Relaxed structures from a DFT study of the reaction SiH2(g) + H* → SiH3* (insertion in a surface bond) at a surface Si atom on H-covered 4H-SiC(11-20)

They can include metastable forms and reference structures, such as a clean host or a free molecule. Learned potentials proposed many of the starting structures, and made any amorphous part.

A slab (C40H34Si41), relaxed in r2SCAN+rVV10 with the first 32 atoms held:
115
Lattice="10.6518 0 0 0 10.0684 0 0 0 22.5" pbc="T T F"
H 0.185 2.021 6
H 5.511 2.021 6
H 3.736 4.538 6
H 9.062 4.538 6
H 1.59 7.055 6
H 6.916 7.055 6
H 3.365 9.572 6
H 8.691 9.572 6
H 3.172 2.25 6.335
H 8.498 2.25 6.335
H 1.397 4.767 6.335
H 6.723 4.767 6.335
H 3.929 7.284 6.335
H 9.255 7.284 6.335
H 0.379 9.801 6.335
H 5.704 9.801 6.335
Si 2.663 0 7.217
Si 7.989 0 7.217
C 2.663 1.89 7.217
C 7.989 1.89 7.217
Si 0.888 2.517 7.217
Si 6.213 2.517 7.217
C 0.888 4.407 7.217
C 6.213 4.407 7.217
Si 4.438 5.034 7.217
Si 9.764 5.034 7.217
C 4.438 6.924 7.217
C 9.764 6.924 7.217
Si 0.888 7.551 7.217
Si 6.213 7.551 7.217
C 0.888 9.441 7.217
C 6.213 9.441 7.217
Si 5.316 0.003 8.738
Si 10.643 0.004 8.739
C 0 1.895 8.743
C 5.324 1.894 8.742
Si 3.555 2.52 8.74
Si 8.881 2.521 8.739
C 3.554 4.402 8.748
C 8.882 4.402 8.745
Si 1.784 5.038 8.74
Si 7.111 5.038 8.736
C 1.776 6.929 8.743
C 7.102 6.929 8.742
Si 3.545 7.556 8.738
Si 8.872 7.555 8.739
C 3.546 9.437 8.745
C 8.872 9.436 8.744
Si 2.657 0.004 10.279
Si 7.983 0.002 10.278
C 2.665 1.898 10.278
C 7.989 1.894 10.274
Si 0.891 2.52 10.28
Si 6.216 2.517 10.276
C 0.896 4.406 10.277
C 6.217 4.405 10.269
Si 4.446 5.039 10.28
Si 9.771 5.037 10.279
C 4.437 6.929 10.274
C 9.763 6.929 10.274
Si 0.883 7.554 10.277
Si 6.21 7.554 10.277
C 0.883 9.441 10.274
C 6.208 9.44 10.273
Si 5.318 0.001 11.811
Si 10.643 0.003 11.811
C 5.324 1.89 11.812
C 10.648 1.892 11.814
Si 3.557 2.521 11.816
Si 8.881 2.522 11.809
C 3.561 4.409 11.835
C 8.877 4.403 11.814
Si 1.781 5.04 11.818
Si 7.112 5.036 11.798
C 1.776 6.927 11.814
C 7.101 6.924 11.813
Si 3.54 7.56 11.804
Si 8.871 7.557 11.81
C 3.547 9.439 11.816
C 8.873 9.438 11.815
Si 2.653 0.013 13.341
Si 7.984 0.013 13.341
C 2.643 1.884 13.319
C 7.974 1.885 13.318
Si 0.89 2.524 13.339
Si 6.221 2.514 13.334
C 0.857 4.387 13.314
C 6.201 4.378 13.309
Si 9.765 5.048 13.34
Si 4.489 5.077 13.337
C 4.45 6.932 13.321
C 9.778 6.921 13.317
Si 0.879 7.56 13.338
Si 6.214 7.56 13.341
C 0.908 9.422 13.311
C 6.237 9.422 13.313
H 3.14 2.241 14.229
H 8.477 2.256 14.218
H 1.352 4.733 14.232
H 6.724 4.726 14.207
H 3.95 7.31 14.22
H 9.272 7.29 14.217
H 0.396 9.769 14.219
H 5.724 9.766 14.221
H 3.473 4.466 14.426
H 0.2 2.053 14.576
H 5.528 2.053 14.571
H 9.077 4.583 14.578
H 1.569 7.092 14.572
H 6.897 7.081 14.576
H 3.341 9.615 14.578
H 8.67 9.615 14.579
Si 4.115 4.856 15.929
H 2.746 5.489 16.082
H 3.679 3.428 16.189

A slab (C40H34Si41), relaxed in r2SCAN+rVV10 with the first 32 atoms held:
115
Lattice="10.6518 0 0 0 10.0684 0 0 0 22.5" pbc="T T F"
H 0.185 2.021 6
H 5.511 2.021 6
H 3.736 4.538 6
H 9.062 4.538 6
H 1.59 7.055 6
H 6.916 7.055 6
H 3.365 9.572 6
H 8.691 9.572 6
H 3.172 2.25 6.335
H 8.498 2.25 6.335
H 1.397 4.767 6.335
H 6.723 4.767 6.335
H 3.929 7.284 6.335
H 9.255 7.284 6.335
H 0.379 9.801 6.335
H 5.704 9.801 6.335
Si 2.663 0 7.217
Si 7.989 0 7.217
C 2.663 1.89 7.217
C 7.989 1.89 7.217
Si 0.888 2.517 7.217
Si 6.213 2.517 7.217
C 0.888 4.407 7.217
C 6.213 4.407 7.217
Si 4.438 5.034 7.217
Si 9.764 5.034 7.217
C 4.438 6.924 7.217
C 9.764 6.924 7.217
Si 0.888 7.551 7.217
Si 6.213 7.551 7.217
C 0.888 9.441 7.217
C 6.213 9.441 7.217
Si 5.317 0.003 8.738
Si 10.643 0.004 8.739
C 0 1.895 8.743
C 5.325 1.894 8.742
Si 3.555 2.52 8.74
Si 8.881 2.521 8.739
C 3.554 4.401 8.747
C 8.882 4.402 8.745
Si 1.783 5.038 8.74
Si 7.111 5.038 8.737
C 1.776 6.929 8.742
C 7.102 6.929 8.743
Si 3.545 7.556 8.738
Si 8.872 7.555 8.739
C 3.546 9.436 8.745
C 8.872 9.436 8.745
Si 2.657 0.003 10.279
Si 7.983 0.002 10.279
C 2.665 1.896 10.277
C 7.99 1.895 10.275
Si 0.89 2.519 10.28
Si 6.217 2.517 10.277
C 0.895 4.406 10.277
C 6.218 4.405 10.272
Si 4.446 5.039 10.276
Si 9.771 5.037 10.279
C 4.437 6.929 10.274
C 9.763 6.929 10.274
Si 0.884 7.554 10.278
Si 6.211 7.554 10.277
C 0.882 9.441 10.274
C 6.208 9.44 10.274
Si 5.318 0.001 11.811
Si 10.643 0.005 11.811
C 5.324 1.89 11.813
C 10.649 1.894 11.815
Si 3.556 2.517 11.816
Si 8.882 2.522 11.811
C 3.556 4.405 11.826
C 8.88 4.404 11.816
Si 1.78 5.041 11.816
Si 7.114 5.037 11.802
C 1.776 6.928 11.813
C 7.102 6.925 11.813
Si 3.541 7.56 11.806
Si 8.872 7.558 11.811
C 3.548 9.438 11.815
C 8.873 9.439 11.815
Si 2.653 0.011 13.341
Si 7.983 0.013 13.342
C 2.644 1.881 13.319
C 7.972 1.886 13.319
Si 0.893 2.523 13.342
Si 6.22 2.516 13.336
C 0.864 4.388 13.317
C 6.197 4.382 13.311
Si 9.77 5.049 13.342
Si 4.483 5.073 13.31
C 4.452 6.927 13.321
C 9.779 6.921 13.318
Si 0.879 7.561 13.338
Si 6.214 7.56 13.34
C 0.907 9.422 13.311
C 6.236 9.421 13.315
H 3.14 2.231 14.233
H 8.477 2.256 14.219
H 1.363 4.742 14.231
H 6.713 4.734 14.213
H 3.951 7.286 14.225
H 9.274 7.29 14.218
H 0.397 9.769 14.22
H 5.723 9.766 14.222
H 3.658 4.314 14.465
H 0.201 2.054 14.576
H 5.525 2.055 14.572
H 9.08 4.582 14.579
H 1.569 7.095 14.572
H 6.898 7.082 14.575
H 3.341 9.61 14.577
H 8.67 9.616 14.58
H 5.112 5.227 15.923
H 2.987 5.829 15.944
Si 3.768 4.532 16.094

A slab (C40H34Si41), relaxed in r2SCAN+rVV10 with the first 32 atoms held:
115
Lattice="10.6518 0 0 0 10.0684 0 0 0 22.5" pbc="T T F"
H 0.185 2.021 6
H 5.511 2.021 6
H 3.736 4.538 6
H 9.062 4.538 6
H 1.59 7.055 6
H 6.916 7.055 6
H 3.365 9.572 6
H 8.691 9.572 6
H 3.172 2.25 6.335
H 8.498 2.25 6.335
H 1.397 4.767 6.335
H 6.723 4.767 6.335
H 3.929 7.284 6.335
H 9.255 7.284 6.335
H 0.379 9.801 6.335
H 5.704 9.801 6.335
Si 2.663 0 7.217
Si 7.989 0 7.217
C 2.663 1.89 7.217
C 7.989 1.89 7.217
Si 0.888 2.517 7.217
Si 6.213 2.517 7.217
C 0.888 4.407 7.217
C 6.213 4.407 7.217
Si 4.438 5.034 7.217
Si 9.764 5.034 7.217
C 4.438 6.924 7.217
C 9.764 6.924 7.217
Si 0.888 7.551 7.217
Si 6.213 7.551 7.217
C 0.888 9.441 7.217
C 6.213 9.441 7.217
Si 5.317 0.003 8.738
Si 10.643 0.004 8.739
C 0 1.895 8.743
C 5.325 1.894 8.742
Si 3.555 2.52 8.74
Si 8.881 2.52 8.739
C 3.554 4.402 8.747
C 8.881 4.402 8.745
Si 1.783 5.039 8.74
Si 7.111 5.038 8.738
C 1.776 6.929 8.742
C 7.102 6.929 8.743
Si 3.545 7.556 8.737
Si 8.872 7.555 8.739
C 3.546 9.437 8.745
C 8.872 9.436 8.744
Si 2.657 0.004 10.279
Si 7.984 0.002 10.279
C 2.665 1.898 10.277
C 7.99 1.895 10.274
Si 0.891 2.52 10.28
Si 6.217 2.517 10.276
C 0.893 4.407 10.277
C 6.217 4.405 10.273
Si 4.445 5.039 10.276
Si 9.769 5.037 10.279
C 4.437 6.93 10.273
C 9.763 6.929 10.274
Si 0.884 7.554 10.277
Si 6.211 7.553 10.278
C 0.883 9.441 10.274
C 6.209 9.439 10.274
Si 5.319 0.002 11.81
Si 10.645 0.003 11.812
C -0.001 1.892 11.815
C 5.324 1.891 11.809
Si 3.558 2.519 11.815
Si 8.883 2.522 11.81
C 3.555 4.406 11.826
C 8.875 4.403 11.815
Si 1.778 5.041 11.816
Si 7.11 5.034 11.807
C 1.777 6.928 11.813
C 7.103 6.923 11.814
Si 3.541 7.563 11.803
Si 8.873 7.557 11.811
C 3.548 9.441 11.816
C 8.875 9.438 11.815
Si 2.656 0.016 13.344
Si 7.985 0.014 13.341
C 2.647 1.89 13.324
C 7.976 1.886 13.316
Si 0.891 2.527 13.341
Si 6.221 2.507 13.336
C 0.856 4.389 13.313
C 6.19 4.374 13.324
Si 9.765 5.049 13.341
Si 4.482 5.076 13.31
C 4.455 6.929 13.313
C 9.781 6.921 13.319
Si 0.882 7.559 13.34
Si 6.214 7.563 13.339
C 0.911 9.422 13.314
C 6.238 9.423 13.312
H 3.154 2.248 14.229
H 8.477 2.257 14.218
H 1.343 4.737 14.235
H 6.702 4.724 14.229
H 3.952 7.289 14.218
H 9.275 7.291 14.219
H 0.398 9.768 14.221
H 5.726 9.767 14.22
H 3.461 4.611 14.461
H 5.536 2.016 14.56
H 0.202 2.056 14.578
H 9.075 4.583 14.578
H 1.577 7.085 14.572
H 6.896 7.084 14.575
H 3.346 9.616 14.579
H 8.671 9.616 14.579
H 4.871 5.664 15.868
H 4.509 3.489 16.065
Si 3.669 4.755 16.087
